Relaxed structures: Pnma SrY2O4(001) on Fm-3m CdO(100)

1 cell of SrY2O4(001) on 3 of CdO(100), with [010] along [011]; the film is strained by −0.5% and −2.2% in the plane and +1.0% along its normal. The learned potential PET-MAD placed the film on the substrate, for up to three pairs of terminations. DFT then relaxed up to 6 Å on each side of the interface, with the rest of the substrate held and the rest of the film rigid, and the same atoms of each slab alone.

The interface (30 Cd, 62 O, 8 Sr and 16 Y atoms), relaxed in r2SCAN+rVV10:
116
Lattice="3.3274 0 0 0 9.9822 0 0 0 60.48" pbc="T T F"
O 0 3.326 7.347
O 0 6.654 7.347
O 0 9.981 7.347
Cd 1.665 1.662 7.354
Cd 1.665 4.989 7.354
Cd 1.665 8.317 7.354
O 1.66 1.662 9.69
Cd 3.325 3.325 9.678
O 1.66 4.989 9.69
Cd 3.325 6.652 9.678
O 1.66 8.317 9.69
Cd 3.325 9.98 9.678
O 0 0 12.018
Cd 1.664 1.664 12.018
O 0 3.327 12.018
Cd 1.664 4.991 12.018
O 0 6.655 12.018
Cd 1.664 8.319 12.018
Cd 0 0 14.371
O 1.664 1.664 14.371
Cd 0 3.327 14.371
O 1.664 4.991 14.371
Cd 0 6.655 14.371
O 1.664 8.319 14.371
O 0 0 16.724
Cd 1.664 1.664 16.724
O 0 3.327 16.724
Cd 1.664 4.991 16.724
O 0 6.655 16.724
Cd 1.664 8.319 16.724
Cd 0 0 19.077
O 1.664 1.664 19.077
Cd 0 3.327 19.077
O 1.664 4.991 19.077
Cd 0 6.655 19.077
O 1.664 8.319 19.077
O 0 0 21.43
Cd 1.664 1.664 21.43
O 0 3.327 21.43
Cd 1.664 4.991 21.43
O 0 6.655 21.43
Cd 1.664 8.319 21.43
Cd 0 0 23.782
O 1.664 1.664 23.782
Cd 0 3.327 23.782
O 1.664 4.991 23.782
Cd 0 6.655 23.782
O 1.664 8.319 23.782
Cd 1.645 1.646 26.061
O 3.304 3.384 26.112
O 0.028 6.698 26.138
Cd 1.686 8.335 26.12
O 0 9.885 26.122
Cd 1.668 4.997 26.161
O 1.538 1.581 28.227
Cd 3.278 3.272 28.433
Cd 0.197 6.747 28.432
Cd 3.273 0.093 28.55
O 1.591 5.078 28.549
O 2.002 8.225 28.891
O 2.467 2.945 30.451
O 0.482 9.95 30.861
Sr 2.208 5.198 31.062
Y 2.148 8.588 31.291
Y 0.771 2.045 31.523
O 0.507 7.02 31.615
O 0.662 4.159 32.65
O 2.359 1.577 33.097
O 2.234 8.513 33.569
Y 0.58 7.011 34.042
Y 2.325 3.596 34.148
Sr 0.639 0.32 34.546
O 2.264 5.721 34.868
O 0.655 2.972 35.409
O 0.626 7.902 36.142
O 2.291 0.688 36.625
Sr 0.627 5.327 36.929
Y 0.626 2.027 37.4
Y 2.289 8.572 37.417
O 2.29 3.571 37.811
O 2.29 6.521 38.514
O 0.628 9.081 38.961
O 0.627 2.053 39.664
Y 2.29 3.598 40.076
Y 0.627 7.033 40.059
Sr 2.291 0.294 40.546
O 0.626 4.936 40.854
O 2.29 7.705 41.333
O 2.289 2.712 42.144
O 0.625 9.926 42.623
Sr 2.29 5.287 42.932
Y 0.626 2.042 43.419
Y 2.289 8.588 43.403
O 0.626 7.044 43.813
O 0.626 4.093 44.517
O 2.288 1.531 44.963
O 2.288 8.562 45.668
Y 2.289 3.581 46.06
Y 0.626 7.016 46.079
Sr 0.626 0.338 46.549
O 2.29 5.679 46.855
O 0.626 2.909 47.336
O 0.626 7.902 48.147
O 2.29 0.723 48.588
Sr 0.626 5.404 48.984
Y 0.626 2.013 49.397
Y 2.29 8.574 49.411
O 2.29 3.567 49.791
O 2.289 6.587 50.5
O 0.627 9.283 50.844
O 0.626 2.152 51.853
Y 2.291 3.821 51.954
Y 0.628 7.15 52.201
Sr 2.29 0.316 52.37
O 0.627 4.991 52.605
O 2.292 8.12 53.138

The strained slab of Pnma SrY2O4(001) alone (32 O, 8 Sr and 16 Y atoms), relaxed in r2SCAN+rVV10:
56
Lattice="3.3274 0 0 0 9.9822 0 0 0 35.84" pbc="T T F"
O 2.312 3.114 6.532
O 0.648 0.005 7.056
Sr 2.312 5.289 7.296
Y 0.648 2.158 7.485
Y 2.312 8.808 7.685
O 0.648 7.144 7.793
O 0.648 4.277 8.81
O 2.312 1.609 9.173
O 2.311 8.573 9.846
Y 2.311 3.591 10.264
Y 0.647 7.02 10.252
Sr 0.648 0.412 10.69
O 2.311 5.728 11.04
O 0.647 2.964 11.543
O 0.646 7.907 12.309
O 2.31 0.693 12.793
Sr 0.646 5.332 13.097
Y 0.646 2.032 13.567
Y 2.309 8.576 13.584
O 2.309 3.576 13.978
O 2.309 6.526 14.682
O 0.647 9.086 15.129
O 0.647 2.058 15.831
Y 2.309 3.603 16.243
Y 0.646 7.038 16.226
Sr 2.31 0.299 16.713
O 0.646 4.941 17.021
O 2.309 7.709 17.501
O 2.309 2.717 18.311
O 0.645 9.931 18.791
Sr 2.309 5.292 19.1
Y 0.646 2.047 19.586
Y 2.309 8.593 19.57
O 0.645 7.049 19.98
O 0.646 4.098 20.685
O 2.308 1.536 21.131
O 2.308 8.566 21.835
Y 2.309 3.586 22.228
Y 0.646 7.021 22.246
Sr 0.645 0.343 22.716
O 2.309 5.684 23.023
O 0.646 2.914 23.503
O 0.646 7.907 24.314
O 2.309 0.727 24.756
Sr 0.645 5.409 25.152
Y 0.646 2.018 25.564
Y 2.309 8.579 25.578
O 2.309 3.572 25.959
O 2.309 6.592 26.668
O 0.646 9.287 27.012
O 0.645 2.157 28.02
Y 2.31 3.826 28.121
Y 0.648 7.155 28.369
Sr 2.31 0.321 28.537
O 0.646 4.996 28.773
O 2.312 8.125 29.305
